Relaxed point defects in NaLi3Cs8As4Ge12 (R3)

Each is one defect in a periodic cell, named by the atoms that it adds and removes. Nearby atoms may have rearranged, and its site needn't be the most stable one. Unless it was free, the lattice is the bulk crystal's, which may come from another functional.

Na in place of one Ge atom (As8Cs16Ge23Li6Na3, charge -2, atomic moments summing to 0.4 μB), loosely relaxed in r2SCAN:
56
Lattice="-6.8556 11.8743 0 6.8556 11.8743 0 -6.8556 3.9581 -11.2031" pbc="T T T"
Ge -9.104 10.622 -10.948
Cs -3.408 13.879 -9.91
As 0.001 15.82 -9.853
Cs -7.05 19.643 -9.876
Cs -6.798 7.852 -9.778
Cs -10.385 13.902 -9.733
Ge -3.356 9.907 -9.6
Ge -6.841 15.829 -9.573
Ge -3.954 21.383 -9.386
Cs -0.061 11.862 -8.382
Cs -6.555 11.959 -8.36
Cs -3.45 17.731 -8.403
Cs -3.349 5.962 -8.255
Li -2.651 22.468 -7.407
Na 0.015 15.839 -7.048
Li -3.351 9.704 -6.902
Li -6.772 15.944 -6.907
Ge -1.073 8.671 -6.34
Ge -6.708 18.409 -6.306
Na -4.988 20.873 -6.329
Ge -8.886 14.573 -6.156
Ge -0.147 18.497 -6.183
As -5.574 8.665 -6.075
Ge 2.307 14.548 -6.084
Ge -1.545 20.571 -6.109
Ge -3.457 12.283 -6.04
As -4.73 14.442 -6.011
Ge -2.227 14.485 -6.047
As -3.896 24.007 -5.901
Cs -3.319 6.049 -4.382
Cs -6.944 11.793 -4.364
As 0.057 7.913 -4.193
Cs -3.526 17.718 -4.206
Cs -0.188 11.75 -4.106
Ge 3.579 13.77 -4.079
Ge -0.146 19.894 -4.093
Ge -3.459 13.737 -3.965
Cs -6.925 15.847 -2.953
Cs -3.48 9.759 -2.898
Cs 0.118 15.87 -2.874
Cs 3.372 9.892 -2.832
Na -0.227 7.744 -1.482
Li 3.373 13.875 -1.425
Li 0.065 19.74 -1.437
Li -3.38 13.901 -1.337
Ge -5.585 12.609 -0.705
Ge 5.602 12.615 -0.698
Ge 0.001 22.3 -0.712
Ge 2.234 6.645 -0.484
As 1.198 12.663 -0.482
As -3.358 16.374 -0.46
Ge -2.095 18.537 -0.494
Ge 0.061 10.424 -0.446
Ge -1.31 12.533 -0.428
Ge 3.496 16.372 -0.412
As 2.178 18.505 -0.341

Na in place of one As atom (As7Cs16Ge24Li6Na3, charge +2), loosely relaxed in r2SCAN:
56
Lattice="-6.8556 11.8743 0 6.8556 11.8743 0 -6.8556 3.9581 -11.2031" pbc="T T T"
Cs -10.355 13.989 -9.999
Cs -6.832 7.872 -9.9
Cs -3.465 13.707 -9.897
As -0.026 15.775 -9.78
Cs -6.848 19.83 -9.841
Ge -3.346 9.892 -9.616
Ge -6.916 15.941 -9.58
Ge -3.414 22.104 -9.479
Cs -3.437 17.301 -8.594
Cs -6.698 11.883 -8.501
Cs -0.158 11.939 -8.506
Cs -10.2 17.937 -8.524
Li -3.313 20.336 -7.449
Li -3.489 9.877 -6.974
Li -6.739 15.91 -6.961
Na 0.114 15.974 -6.968
Na -3.477 23.19 -6.543
Ge -6.524 18.542 -6.36
Ge -1.224 8.651 -6.278
Ge -0.543 18.723 -6.301
As -5.745 8.73 -6.161
Ge -5.603 20.949 -6.189
Ge -3.459 12.346 -6.057
Ge 2.332 14.227 -6.08
As -4.69 14.52 -6.075
Ge -2.18 14.511 -6.139
Ge -8.991 14.671 -6.013
Ge -1.31 21.124 -5.828
Cs -3.442 6.241 -4.153
As 0.106 7.973 -4.248
Cs -3.502 17.734 -4.199
Cs -0.182 11.88 -4.06
Cs -6.677 12.028 -4.096
Ge -0.092 19.817 -4.06
Ge -3.399 13.861 -4.024
Ge 3.535 13.951 -3.988
Cs 0.035 4.013 -2.758
Cs -3.479 9.988 -2.798
Cs -0.084 15.851 -2.679
Cs 3.398 9.824 -2.648
Na 0.008 7.972 -1.489
Li -3.446 13.912 -1.387
Li 0.068 19.772 -1.387
Li 3.4 13.892 -1.266
Ge 0.006 22.301 -0.663
Ge -5.611 12.636 -0.584
Ge 5.579 12.585 -0.62
Ge 2.236 6.583 -0.491
Ge -2.241 6.67 -0.466
Ge -1.321 12.657 -0.456
As -3.309 16.352 -0.455
Ge -2.1 18.547 -0.506
Ge 0.045 10.543 -0.43
As 1.182 12.763 -0.445
As 2.109 18.425 -0.379
Ge 3.458 16.339 -0.123

Na in place of one As atom (As7Cs16Ge24Li6Na3, charge -2), loosely relaxed in r2SCAN:
56
Lattice="-6.8556 11.8743 0 6.8556 11.8743 0 -6.8556 3.9581 -11.2031" pbc="T T T"
Cs -6.799 7.867 -9.949
Cs -3.466 13.746 -9.889
Cs -10.361 13.931 -9.82
As -0.017 15.806 -9.755
Cs -6.841 19.808 -9.835
Ge -3.348 9.893 -9.617
Ge -6.899 15.918 -9.567
Ge -3.391 22.017 -9.376
Cs -3.527 17.428 -8.624
Cs -6.792 11.995 -8.378
Cs -0.075 12.005 -8.449
Cs -10.165 17.707 -8.302
Li -3.1 20.522 -7.212
Li -3.47 9.859 -6.974
Na 0.122 16.184 -6.869
Li -6.946 15.856 -6.849
Ge -0.808 18.888 -6.36
Ge -1.164 8.679 -6.316
Ge -6.582 18.492 -6.346
Na -3.407 23.61 -6.346
As -5.69 8.564 -6.174
Ge 2.171 14.396 -6.186
Ge -8.968 14.483 -6.161
Ge -2.182 14.569 -6.173
Ge -5.497 20.892 -6.221
Ge -3.45 12.375 -6.078
As -4.701 14.541 -6.054
Ge -1.133 21.32 -5.656
Cs -3.493 5.676 -4.373
As 0.106 7.993 -4.268
Cs -0.012 11.944 -4.197
Cs -3.57 17.701 -4.161
Cs -6.831 12.253 -4.121
Ge 3.47 13.747 -4.063
Ge -0.046 19.675 -4.076
Ge -3.352 13.858 -4.037
Cs -0.285 4.069 -2.916
Cs -3.513 9.787 -2.913
Cs 0.176 15.775 -2.819
Cs 3.391 10.001 -2.701
Na -0.009 7.936 -1.493
Li 3.413 13.95 -1.53
Li -3.432 13.88 -1.393
Li 0.095 19.744 -1.378
Ge -0.024 22.311 -0.65
Ge -5.617 12.623 -0.591
Ge 5.559 12.607 -0.6
Ge 2.247 6.551 -0.509
Ge -1.305 12.634 -0.455
As 1.204 12.752 -0.469
Ge -2.091 18.534 -0.515
Ge -2.244 6.653 -0.391
Ge 0.068 10.528 -0.433
As -3.266 16.319 -0.431
As 2.118 18.404 -0.286
Ge 3.466 16.306 -0.148

Na in place of one As atom (As7Cs16Ge24Li6Na3, charge -4), relaxed in r2SCAN:
56
Lattice="-6.8556 11.8743 0 6.8556 11.8743 0 -6.8556 3.9581 -11.2031" pbc="T T T"
Na -1.311 14.477 -10.855
Ge -6.004 4.403 -10.132
Cs -6.709 7.97 -9.922
Cs -10.283 13.794 -9.853
Cs -6.866 19.785 -9.924
Ge -3.09 9.872 -9.84
Ge -7.012 15.963 -9.647
Ge -3.452 21.646 -9.613
Cs -4.241 13.518 -9.406
Cs -3.352 17.732 -8.523
Cs -3.355 6.137 -8.414
Cs -6.816 23.695 -8.434
Cs -7.216 11.655 -8.283
Na -0.076 15.771 -7.522
Li -3.487 9.998 -7.183
Li -6.792 15.745 -7.003
Li -3.413 21.795 -6.945
Ge -1.225 8.677 -6.256
As -5.618 8.712 -6.173
Ge -6.849 18.34 -6.242
Ge -5.554 20.505 -6.241
Ge -9.032 14.626 -6.071
Ge 0.061 18.36 -6.102
Ge 2.148 14.562 -6.048
Ge -1.263 20.5 -6.047
As -3.394 24.304 -6.045
Ge -3.406 12.379 -5.902
As -4.699 14.517 -5.891
Ge -2.196 14.598 -5.924
Cs -6.865 11.877 -4.341
Cs -3.542 5.876 -4.193
As 0.013 7.924 -4.193
Cs 0.029 11.959 -4.161
Cs -3.398 17.782 -4.227
Ge 3.458 13.869 -3.968
Ge 0.071 19.817 -4.002
Ge -3.525 13.764 -3.756
Cs -3.218 9.812 -3.017
Cs -6.737 15.997 -2.884
Cs -3.309 21.779 -2.831
Cs -0.235 16.005 -2.587
Li 0.308 20.277 -1.387
Na 0.154 7.893 -1.325
Li 3.813 13.59 -1.313
Ge -5.743 11.079 -1.088
Ge -0.513 1.153 -0.963
Li -4.614 13.508 -0.993
Ge 2.546 6.582 -0.672
Ge -1.315 12.8 -0.573
Ge -2.199 6.528 -0.484
Ge -0.138 10.567 -0.51
As -3.412 16.094 -0.531
Ge 3.389 16.208 -0.465
As 1.307 12.604 -0.417
As 2.131 18.428 -0.449
Ge -1.939 19.366 -0.342

Na in place of one As atom (As7Cs16Ge24Li6Na3, charge +1, atomic moments summing to 0.3 μB), loosely relaxed in r2SCAN:
56
Lattice="-6.8556 11.8743 0 6.8556 11.8743 0 -6.8556 3.9581 -11.2031" pbc="T T T"
Cs -10.355 13.995 -9.974
Cs -6.819 7.88 -9.926
Cs -3.486 13.762 -9.899
Cs -6.881 19.802 -9.856
As 0.015 15.812 -9.802
Ge -3.346 9.909 -9.61
Ge -6.919 15.935 -9.578
Ge -3.409 22.075 -9.427
Cs -3.485 17.394 -8.596
Cs -0.103 11.925 -8.484
Cs -6.765 11.953 -8.425
Cs -10.216 17.862 -8.436
Li -3.275 20.448 -7.368
Li -3.485 9.875 -6.968
Na 0.09 15.979 -6.98
Li -6.785 15.897 -6.939
Ge -6.526 18.547 -6.363
Na -3.388 23.339 -6.407
Ge -1.202 8.667 -6.277
Ge -0.557 18.715 -6.316
As -5.738 8.698 -6.157
Ge -5.564 20.938 -6.193
Ge 2.342 14.381 -6.084
As -4.699 14.509 -6.05
Ge -2.191 14.529 -6.106
Ge -8.96 14.613 -6.135
Ge -3.445 12.347 -6.04
Ge -1.292 21.097 -5.817
As 0.117 7.98 -4.25
Cs -3.421 6.005 -4.217
Cs -6.761 12.031 -4.152
Cs -3.532 17.746 -4.187
Cs -0.14 11.904 -4.103
Ge -0.081 19.77 -4.064
Ge -3.412 13.842 -4
Ge 3.453 13.807 -4.005
Cs -3.493 9.903 -2.857
Cs -0.045 3.96 -2.841
Cs 3.409 9.914 -2.678
Cs -0.01 15.839 -2.732
Na -0.004 7.958 -1.483
Li -3.437 13.924 -1.375
Li 0.082 19.77 -1.379
Li 3.391 13.904 -1.349
Ge 0.013 22.313 -0.672
Ge -5.608 12.647 -0.643
Ge 5.578 12.596 -0.626
Ge 2.236 6.581 -0.493
Ge -1.314 12.665 -0.461
Ge -2.099 18.56 -0.501
Ge -2.242 6.66 -0.421
Ge 0.035 10.545 -0.44
As 1.191 12.756 -0.445
As -3.296 16.359 -0.441
As 2.111 18.414 -0.33
Ge 3.459 16.328 -0.091

Na in place of one As atom (As7Cs16Ge24Li6Na3, charge -1, atomic moments summing to 0.3 μB), loosely relaxed in r2SCAN:
56
Lattice="-6.8556 11.8743 0 6.8556 11.8743 0 -6.8556 3.9581 -11.2031" pbc="T T T"
Cs -6.802 7.877 -9.963
Cs -3.466 13.737 -9.893
Cs -10.347 13.952 -9.89
As -0.017 15.812 -9.765
Cs -6.858 19.801 -9.844
Ge -3.345 9.9 -9.613
Ge -6.908 15.919 -9.574
Ge -3.398 22.014 -9.39
Cs -3.545 17.425 -8.629
Cs -6.78 11.98 -8.398
Cs -0.055 11.987 -8.437
Cs -10.167 17.745 -8.347
Li -3.116 20.515 -7.23
Li -3.475 9.865 -6.977
Li -6.919 15.866 -6.879
Na 0.094 16.142 -6.901
Ge -0.786 18.864 -6.37
Ge -1.175 8.678 -6.306
Ge -6.585 18.499 -6.34
Na -3.348 23.584 -6.335
As -5.704 8.577 -6.183
Ge -8.966 14.498 -6.191
Ge -2.184 14.554 -6.157
Ge -5.51 20.879 -6.223
Ge -3.452 12.367 -6.072
As -4.696 14.537 -6.061
Ge 2.26 14.507 -6.123
Ge -1.154 21.277 -5.673
Cs -3.442 5.748 -4.302
As 0.102 7.996 -4.26
Cs -3.574 17.703 -4.155
Cs -0.049 11.919 -4.149
Cs -6.804 12.203 -4.114
Ge 3.439 13.705 -4.052
Ge -0.047 19.668 -4.082
Ge -3.37 13.851 -4.03
Cs -0.246 4.017 -2.918
Cs -3.515 9.825 -2.902
Cs 0.122 15.783 -2.786
Cs 3.395 9.969 -2.686
Na -0.006 7.933 -1.49
Li 3.392 13.95 -1.501
Li -3.435 13.894 -1.389
Li 0.091 19.755 -1.377
Ge -0.016 22.318 -0.65
Ge -5.616 12.635 -0.598
Ge 5.56 12.612 -0.604
Ge 2.25 6.554 -0.508
Ge -1.312 12.629 -0.463
As 1.196 12.747 -0.469
Ge -2.088 18.545 -0.506
Ge -2.252 6.662 -0.399
Ge 0.06 10.524 -0.433
As -3.263 16.332 -0.43
As 2.111 18.41 -0.289
Ge 3.459 16.314 -0.145

Na in place of one As atom (As7Cs16Ge24Li6Na3, charge -3, atomic moments summing to 0.3 μB), loosely relaxed in r2SCAN:
56
Lattice="-6.8556 11.8743 0 6.8556 11.8743 0 -6.8556 3.9581 -11.2031" pbc="T T T"
Na -1.117 14.265 -10.714
Ge -6.131 4.577 -10.148
Cs -6.685 8.134 -9.884
Cs -10.365 13.862 -9.901
Cs -6.842 19.751 -9.897
Ge -3.07 9.812 -9.838
Ge -6.986 15.921 -9.62
Ge -3.461 21.682 -9.618
Cs -4.154 13.479 -9.43
Cs -3.302 17.753 -8.563
Cs -3.343 6.125 -8.411
Cs -7.269 11.754 -8.323
Cs -6.811 23.561 -8.257
Na -0.083 15.776 -7.522
Li -3.484 9.969 -7.179
Li -6.771 15.726 -6.979
Li -3.419 21.769 -6.935
Ge -1.247 8.61 -6.231
As -5.617 8.722 -6.184
Ge -6.846 18.296 -6.218
Ge -5.572 20.473 -6.202
Ge 2.131 14.539 -6.1
Ge -9.05 14.625 -6.123
Ge 0.066 18.366 -6.12
Ge -1.262 20.506 -6.071
As -3.4 24.29 -6.064
Ge -3.39 12.354 -5.89
As -4.684 14.494 -5.888
Ge -2.182 14.577 -5.944
Cs -6.874 11.873 -4.425
Cs -3.401 17.778 -4.253
Cs -3.548 5.876 -4.211
As -0.006 7.873 -4.164
Cs 0.058 11.949 -4.121
Ge 3.439 13.886 -4.02
Ge 0.076 19.823 -4.031
Ge -3.483 13.769 -3.77
Cs -3.243 9.842 -3.004
Cs -6.761 15.929 -2.876
Cs -3.248 21.777 -2.737
Cs -0.238 16.014 -2.606
Li 0.324 20.299 -1.453
Li 3.649 13.737 -1.373
Na 0.194 7.858 -1.318
Ge -5.795 11.263 -1.198
Li -4.548 13.564 -1.002
Ge -0.741 1.085 -0.884
Ge 2.625 6.619 -0.678
Ge -1.254 12.79 -0.553
As -3.457 16.092 -0.56
Ge -2.235 6.613 -0.491
Ge -0.129 10.526 -0.487
Ge 3.363 16.298 -0.503
As 1.319 12.562 -0.399
As 2.087 18.479 -0.43
Ge -1.817 19.233 -0.313

Li in place of one Ge atom (As8Cs16Ge23Li7Na2, charge +1), loosely relaxed in r2SCAN:
56
Lattice="-6.8556 11.8743 0 6.8556 11.8743 0 -6.8556 3.9581 -11.2031" pbc="T T T"
Ge -9.145 10.604 -10.808
Cs -7.085 19.63 -10.091
Cs -3.429 13.865 -9.985
As -0.019 15.817 -9.851
Cs -6.829 7.806 -9.766
Cs -10.403 13.943 -9.763
Ge -3.384 9.922 -9.632
Ge -6.904 15.827 -9.634
Ge -3.991 21.273 -9.266
Cs -0.101 11.918 -8.456
Cs -3.438 17.605 -8.477
Cs -6.534 12.043 -8.422
Cs -10.278 17.823 -8.413
Li -2.603 22.378 -7.422
Na 0.006 15.849 -7.099
Li -3.473 9.842 -6.978
Li -6.755 15.828 -7
Li -5.232 20.621 -6.666
Ge -6.8 18.452 -6.446
Ge -1.357 8.405 -6.213
Ge -8.928 14.585 -6.087
As -5.662 8.715 -6.043
Ge -3.417 12.324 -6.035
As -4.715 14.468 -6.021
Ge -2.221 14.537 -6.049
Ge 2.274 14.636 -6.025
Ge -0.044 18.427 -6.045
Ge -1.335 20.573 -6.021
As -3.438 24.31 -5.986
As 0.443 8.286 -4.466
Cs -6.888 11.849 -4.293
Cs -0.019 11.941 -4.154
Cs -3.468 17.721 -4.192
Cs -3.56 5.926 -4.082
Ge -3.445 13.774 -3.965
Ge 3.558 13.917 -3.966
Ge -0.048 19.863 -3.963
Cs -3.475 9.948 -2.801
Cs 3.438 9.94 -2.82
Cs -6.823 15.759 -2.792
Cs -0.054 15.829 -2.805
Na -0.226 7.748 -1.647
Li -3.414 13.901 -1.332
Li 3.349 13.854 -1.319
Li 0.06 19.73 -1.316
Ge -5.597 12.603 -0.682
Ge 5.589 12.604 -0.695
Ge -0.009 22.293 -0.702
Ge 2.157 6.624 -0.493
Ge -0.001 10.393 -0.482
Ge -1.333 12.524 -0.507
As 1.179 12.613 -0.513
As -3.413 16.369 -0.466
Ge -2.174 18.552 -0.549
Ge 3.443 16.353 -0.318
As 2.114 18.479 -0.148

Li in place of one Ge atom (As8Cs16Ge23Li7Na2, charge +3), loosely relaxed in r2SCAN:
56
Lattice="-6.8556 11.8743 0 6.8556 11.8743 0 -6.8556 3.9581 -11.2031" pbc="T T T"
Ge -9.067 10.599 -10.911
Cs -7.007 19.68 -10.135
Cs -3.325 13.837 -9.962
Cs -6.857 7.789 -9.776
As 0.004 15.746 -9.812
Cs -10.383 13.876 -9.74
Ge -3.382 9.828 -9.596
Ge -6.916 15.89 -9.648
Ge -3.859 21.321 -9.296
Cs -3.34 17.52 -8.567
Cs -6.491 12.157 -8.547
Cs -10.339 17.738 -8.495
Cs -0.043 11.927 -8.449
Li -2.31 22.36 -7.487
Li -6.761 15.704 -7.058
Na 0.004 15.877 -7.057
Li -3.775 9.773 -6.95
Ge -6.422 18.845 -6.694
Li -4.39 20.704 -6.544
As -6.211 9.036 -6.169
Ge -2.207 14.45 -6.099
As -4.701 14.454 -6.063
Ge -9.001 14.679 -6.097
Ge 0.023 18.495 -6.082
Ge -1.507 8.248 -5.998
Ge -3.449 12.259 -6.044
Ge 2.214 14.508 -6.023
As -3.287 24.28 -5.99
Ge -1.779 20.235 -5.929
As 0.475 8.282 -4.615
Cs -6.903 11.952 -4.232
Cs -0.002 11.994 -4.123
Cs -3.466 17.551 -4.116
Cs -3.752 5.802 -3.956
Ge -3.455 13.741 -4.003
Ge 3.553 13.885 -3.969
Ge -0.198 19.904 -3.995
Cs -0.154 15.75 -2.798
Cs -3.611 9.979 -2.745
Cs 3.477 10 -2.729
Cs 0.007 3.784 -2.647
Na -0.193 7.808 -1.6
Li -3.452 13.878 -1.378
Li 3.395 13.874 -1.32
Li 0.057 19.709 -1.315
Ge 0 22.26 -0.683
Ge -5.588 12.566 -0.633
Ge 5.606 12.579 -0.63
Ge 2.209 6.645 -0.489
Ge 0.029 10.466 -0.533
Ge -1.325 12.596 -0.486
As 1.209 12.652 -0.512
Ge -2.155 18.492 -0.526
As -3.446 16.326 -0.439
Ge 3.469 16.357 -0.336
As 2.177 18.511 -0.163

Li in place of one Ge atom (As8Cs16Ge23Li7Na2, charge -1), relaxed in r2SCAN:
56
Lattice="-6.8556 11.8743 0 6.8556 11.8743 0 -6.8556 3.9581 -11.2031" pbc="T T T"
Cs -6.797 7.915 -9.907
Cs -10.249 13.742 -9.851
Cs -6.974 19.797 -9.879
Cs -3.392 13.842 -9.819
As 0.313 15.665 -9.668
Ge -3.359 9.918 -9.619
Ge -6.919 15.903 -9.56
Ge -3.487 21.617 -9.533
Cs -3.794 17.866 -8.58
Cs -10.242 17.81 -8.388
Cs -6.775 23.662 -8.421
Cs -6.926 11.936 -8.333
Na -0.791 16.687 -7.314
Li -3.446 9.869 -6.979
Li -6.872 15.66 -6.873
Li -3.294 21.832 -6.831
Ge -6.845 18.287 -6.255
Ge -1.259 19.971 -6.311
Ge -5.559 20.483 -6.304
Ge -1.241 8.601 -6.235
Li 1.947 14.612 -6.185
Ge -9.182 14.684 -6.197
As -4.365 14.693 -6.2
As -3.584 24.317 -6.171
As -5.729 8.876 -6.069
Ge -3.4 12.393 -6.122
Ge -1.825 14.368 -5.997
Ge 0.645 18.349 -5.6
Cs -7.16 11.989 -4.402
As 0.069 7.889 -4.23
Cs 0.034 11.718 -4.154
Cs -3.514 17.794 -4.183
Cs -3.148 5.766 -4.085
Ge -3.369 13.842 -4.052
Ge 3.284 13.933 -4.087
Ge -0.193 20.096 -4
Cs -3.614 9.925 -2.908
Cs -6.826 15.606 -2.873
Cs 3.419 10.041 -2.835
Cs 0.05 15.797 -2.695
Na -0.037 7.923 -1.485
Li 3.446 13.776 -1.512
Li -3.404 13.893 -1.388
Li 0.101 19.765 -1.367
Ge -5.584 12.597 -0.624
Ge -0.013 22.296 -0.607
Ge 2.253 6.638 -0.501
Ge -1.304 12.589 -0.465
As -3.32 16.374 -0.466
Ge -2.088 18.568 -0.498
Ge -2.192 6.543 -0.37
Ge 0.071 10.486 -0.403
As 1.206 12.704 -0.443
Ge 3.396 16.236 -0.43
As 2.167 18.414 -0.419
Ge 5.614 12.602 -0.344

Li in place of one Ge atom (As8Cs16Ge23Li7Na2, charge -3), loosely relaxed in r2SCAN:
56
Lattice="-6.8556 11.8743 0 6.8556 11.8743 0 -6.8556 3.9581 -11.2031" pbc="T T T"
Cs -3.41 13.884 -9.856
Cs -6.791 19.767 -9.866
Cs -6.953 7.857 -9.802
Cs -10.353 13.804 -9.833
As 0.011 15.848 -9.773
Ge -3.338 9.888 -9.567
Ge -3.487 21.718 -9.605
Ge -6.967 15.955 -9.397
Cs -10.201 17.955 -8.526
Cs -6.866 23.73 -8.428
Cs -6.832 11.988 -8.273
Cs -3.351 17.48 -8.226
Na 0.808 15.866 -7.036
Li -3.525 22.028 -6.939
Li -3.415 10.064 -6.845
Li -7.36 15.496 -6.649
Ge -9.993 15.009 -6.423
Ge -1.27 8.549 -6.27
Ge -3.253 12.654 -6.256
Ge -6.866 18.214 -6.256
Ge -5.589 20.434 -6.257
As -5.666 8.825 -6.055
As -4.858 14.618 -6.142
Ge 0.015 18.445 -6.128
Ge -1.333 20.582 -6.116
As -3.052 24.369 -6.117
Ge -1.329 14.34 -5.991
Li 1.633 13.645 -5.499
Cs -6.668 12.023 -4.333
Ge -3.221 14.127 -4.257
Cs -3.449 5.93 -4.248
As -0.025 7.826 -4.222
Cs -3.446 17.846 -4.244
Ge 3.796 14.023 -4.094
Ge -0.072 19.861 -4.033
Cs -0.409 11.461 -3.875
Cs -3.368 22.182 -3.053
Cs -6.723 15.794 -2.891
Cs 0.009 15.79 -2.823
Cs -3.686 9.79 -2.744
Li -3.361 13.832 -1.601
Li 3.332 13.866 -1.576
Na 0.05 7.987 -1.465
Li -0.014 19.806 -1.38
Ge -5.557 12.645 -0.646
Ge 5.621 12.686 -0.649
Ge -0.004 22.355 -0.643
Ge -2.232 6.631 -0.48
Ge 3.378 16.309 -0.482
As 2.119 18.48 -0.477
Ge -2.163 18.595 -0.479
Ge 2.184 6.497 -0.427
As 1.207 12.661 -0.368
As -3.251 16.329 -0.424
Ge -1.309 12.631 -0.35
Ge -0.012 10.485 -0.21

Li in place of one Ge atom (As8Cs16Ge23Li7Na2, charge +2, atomic moments summing to 0.4 μB), relaxed in r2SCAN:
56
Lattice="-6.8556 11.8743 0 6.8556 11.8743 0 -6.8556 3.9581 -11.2031" pbc="T T T"
Ge -9.067 10.594 -11.002
Cs -6.996 19.677 -10.078
Cs -3.374 13.833 -9.935
Cs -6.842 7.78 -9.801
Cs -10.366 13.88 -9.78
As 0.021 15.78 -9.82
Ge -6.891 15.872 -9.655
Ge -3.378 9.864 -9.579
Ge -3.834 21.351 -9.325
Cs -3.375 17.551 -8.556
Cs -6.559 12.162 -8.525
Cs -10.295 17.746 -8.5
Cs -0.033 11.901 -8.437
Li -2.342 22.335 -7.426
Na -0.007 15.862 -7.065
Li -6.737 15.787 -7.042
Li -3.749 9.775 -6.941
Li -4.508 20.618 -6.583
Ge -6.519 18.67 -6.548
As -6.211 9.013 -6.176
Ge -2.219 14.474 -6.063
Ge 2.262 14.551 -6.071
Ge -8.944 14.66 -6.075
Ge 0.016 18.472 -6.075
Ge -1.479 8.27 -6.037
Ge -3.44 12.273 -6.039
As -4.713 14.446 -6.043
As -3.311 24.294 -6.013
Ge -1.789 20.207 -5.923
As 0.471 8.404 -4.608
Cs -6.913 11.933 -4.233
Cs -0.004 12.015 -4.139
Cs -3.513 17.555 -4.093
Cs -3.696 5.829 -4
Ge -3.467 13.734 -3.981
Ge 3.547 13.9 -3.985
Ge -0.185 19.901 -3.995
Cs -3.562 9.96 -2.752
Cs -0.115 15.796 -2.776
Cs -0.011 3.802 -2.68
Cs 3.475 9.993 -2.712
Na -0.148 7.818 -1.653
Li -3.426 13.891 -1.352
Li 3.382 13.844 -1.335
Li 0.046 19.724 -1.316
Ge -5.575 12.571 -0.656
Ge 0.004 22.269 -0.677
Ge 5.611 12.578 -0.644
Ge 2.184 6.605 -0.454
Ge 0.027 10.443 -0.507
Ge -1.319 12.562 -0.524
As 1.196 12.659 -0.522
Ge -2.155 18.517 -0.483
As -3.407 16.337 -0.428
Ge 3.465 16.337 -0.363
As 2.168 18.487 -0.208

Li in place of one Ge atom (As8Cs16Ge23Li7Na2, charge -2, atomic moments summing to 0.2 μB), relaxed in r2SCAN:
56
Lattice="-6.8556 11.8743 0 6.8556 11.8743 0 -6.8556 3.9581 -11.2031" pbc="T T T"
Cs -10.297 13.833 -9.903
Cs -3.45 13.945 -9.858
Cs -6.841 19.792 -9.87
Cs -6.977 7.843 -9.74
As -0.096 15.877 -9.739
Ge -3.329 9.916 -9.607
Ge -3.503 21.693 -9.561
Ge -6.87 16.004 -9.434
Cs -10.256 18.021 -8.561
Cs -6.636 11.819 -8.515
Cs -0.031 11.842 -8.375
Cs -3.507 17.739 -8.401
Li -3.446 9.855 -6.895
Na 0.547 15.571 -6.867
Li -3.398 22.308 -6.859
Ge -10.257 15.18 -6.567
Li -7.648 15.212 -6.488
As -9.254 12.883 -6.426
Ge -1.208 8.57 -6.28
Ge -6.775 18.256 -6.27
Ge -5.529 20.553 -6.28
As -5.681 8.655 -6.068
Ge -3.454 12.397 -6.107
As -4.759 14.539 -6.103
Ge -2.158 14.559 -6.133
Ge -0.125 18.366 -6.12
Ge -1.357 20.598 -6.073
Li 2.285 13.319 -5.233
Ge -2.422 2.502 -4.382
Cs -3.372 5.996 -4.268
Cs -3.492 17.792 -4.29
As 0.063 7.895 -4.24
Cs -6.724 11.831 -4.218
Ge -3.449 13.876 -4.059
Ge -0.1 19.781 -4.02
Cs -0.527 11.531 -3.937
Cs 3.4 10.053 -2.904
Cs 0.013 15.79 -2.809
Cs -3.691 9.751 -2.698
Cs -6.651 15.925 -2.63
Li 3.385 13.897 -1.893
Na -0.028 8.015 -1.479
Li -3.384 13.848 -1.401
Li 0.053 19.804 -1.367
Ge 5.568 12.667 -0.658
Ge -5.614 12.644 -0.555
Ge -0.042 22.346 -0.586
Ge 2.247 6.633 -0.469
As 1.244 12.694 -0.486
Ge 3.343 16.272 -0.461
As -3.274 16.402 -0.483
As 2.151 18.479 -0.453
Ge -2.095 18.62 -0.481
Ge -2.21 6.564 -0.434
Ge 0.018 10.531 -0.262
Ge -1.265 12.676 -0.35

Li in place of one As atom (As7Cs16Ge24Li7Na2, charge +2), relaxed in r2SCAN:
56
Lattice="-6.8556 11.8743 0 6.8556 11.8743 0 -6.8556 3.9581 -11.2031" pbc="T T T"
Cs -10.343 13.942 -9.999
Cs -6.836 7.879 -9.888
Cs -3.489 13.715 -9.896
As 0.013 15.805 -9.778
Cs -6.886 19.817 -9.827
Ge -3.364 9.897 -9.59
Ge -6.914 15.951 -9.569
Ge -3.411 22.003 -9.369
Cs -3.413 17.278 -8.638
Cs -0.16 11.903 -8.52
Cs -10.208 17.939 -8.504
Cs -6.784 11.931 -8.424
Li -3.381 20.19 -7.328
Li -3.507 9.861 -6.954
Na 0.199 15.894 -6.927
Li -6.715 16.017 -6.942
Li -3.539 22.821 -6.702
Ge -6.363 18.635 -6.364
Ge -1.186 8.651 -6.254
Ge -0.569 18.694 -6.285
As -5.811 8.74 -6.165
Ge 2.522 13.774 -6.235
Ge -5.597 21.077 -6.174
Ge -2.175 14.499 -6.095
Ge -3.469 12.342 -6.037
As -4.689 14.53 -6.047
Ge -9.022 14.855 -6.008
Ge -1.387 21.087 -5.822
As 0.187 8.021 -4.234
Cs -3.424 6.235 -4.091
Cs -0.138 11.926 -4.062
Cs -6.75 12.026 -4.122
Cs -3.487 17.714 -4.129
Ge -0.123 19.821 -4.051
Ge -3.424 13.835 -3.992
Ge 3.474 14.058 -4.02
Cs -3.469 10.005 -2.807
Cs 0.022 4.03 -2.745
Cs 3.388 9.904 -2.673
Cs -0.075 15.886 -2.605
Na -0.021 7.963 -1.458
Li -3.437 13.932 -1.368
Li 0.063 19.77 -1.363
Li 3.404 13.911 -1.277
Ge -5.586 12.635 -0.61
Ge 5.605 12.597 -0.62
Ge 0.023 22.304 -0.647
Ge 2.214 6.588 -0.462
Ge -2.121 18.552 -0.479
Ge -2.251 6.674 -0.35
Ge 0.028 10.554 -0.426
Ge -1.316 12.677 -0.445
As 1.189 12.763 -0.436
As -3.333 16.359 -0.43
As 2.097 18.437 -0.254
Ge 3.434 16.337 -0.091
